Relaxed structures: R-3m KSmS2(10-14) on Fm-3m SrS(100)

1 cell of KSmS2(10-14) on 2 of SrS(100), with [1-210] along [011]; the film is strained by +3.5% and −2.0% in the plane and +0.0% along its normal. The learned potential PET-MAD placed the film on the substrate, for up to three pairs of terminations. DFT then relaxed up to 6 Å on each side of the interface, with the rest of the substrate held and the rest of the film rigid, and the same atoms of each slab alone.

The interface (7 K, 26 S, 7 Sm and 12 Sr atoms), relaxed in r2SCAN+rVV10:
52
Lattice="4.2603 0 0 0 8.5205 0 0 0 50.4" pbc="T T F"
S 0.004 0.003 7.319
S 0.004 4.264 7.319
Sr 2.134 2.133 7.365
Sr 2.134 6.393 7.365
Sr 0.005 0.004 10.306
S 2.133 2.134 10.322
Sr 0.005 4.264 10.306
S 2.133 6.395 10.322
S 0 0 13.329
Sr 2.13 2.13 13.329
S 0 4.26 13.329
Sr 2.13 6.39 13.329
Sr 0 0 16.341
S 2.13 2.13 16.341
Sr 0 4.26 16.341
S 2.13 6.39 16.341
Sr 2.129 2.116 19.332
S 4.259 4.268 19.337
Sr 2.129 6.386 19.353
S 4.259 8.496 19.355
S 2.128 2.1 22.272
Sr 4.258 4.197 22.328
Sr 4.258 0.022 22.376
S 2.128 6.389 22.434
S 4.258 4.475 25.244
Sm 2.128 6.277 25.3
K 2.128 2.102 25.378
S 4.258 8.217 25.417
S 2.128 6.377 28.106
K 4.258 3.974 28.307
Sm 4.258 8.239 28.262
S 2.127 1.58 28.443
S 4.258 8.319 31.089
Sm 2.127 1.58 31.239
K 2.127 5.84 31.239
S 4.257 3.363 31.392
S 2.128 1.705 34.075
Sm 4.257 3.486 34.224
K 4.257 7.746 34.224
S 2.127 5.27 34.377
S 4.258 3.611 37.059
K 2.127 1.132 37.209
Sm 2.127 5.392 37.209
S 4.257 7.176 37.362
S 2.127 5.399 39.961
K 4.256 3.007 40.14
Sm 4.258 7.196 40.128
S 2.124 0.549 40.214
Sm 2.129 0.675 42.835
S 4.255 7.309 42.856
S 4.257 2.345 43.211
K 2.128 4.845 43.187

The strained slab of R-3m KSmS2(10-14) alone (7 K, 14 S and 7 Sm atoms), relaxed in r2SCAN+rVV10:
28
Lattice="4.2603 0 0 0 8.5205 0 0 0 32" pbc="T T F"
K 2.127 1.989 6.929
S 4.256 4.425 6.932
S 4.256 8.082 7.248
Sm 2.126 6.158 7.277
K 4.257 3.871 10.05
S 2.126 6.284 9.953
Sm 4.256 8.208 10.03
S 2.126 1.519 10.189
S 4.257 8.24 12.867
Sm 2.126 1.5 13.016
K 2.126 5.761 13.017
S 4.256 3.284 13.169
S 2.127 1.625 15.852
Sm 4.256 3.406 16.001
K 4.256 7.667 16.002
S 2.126 5.19 16.154
S 4.257 3.532 18.837
K 2.126 1.053 18.987
Sm 2.126 5.313 18.986
S 4.256 7.097 19.139
S 2.126 5.32 21.738
K 4.256 2.927 21.918
Sm 4.257 7.117 21.906
S 2.123 0.469 21.991
Sm 2.128 0.596 24.613
S 4.255 7.23 24.633
S 4.256 2.266 24.989
K 2.128 4.765 24.964
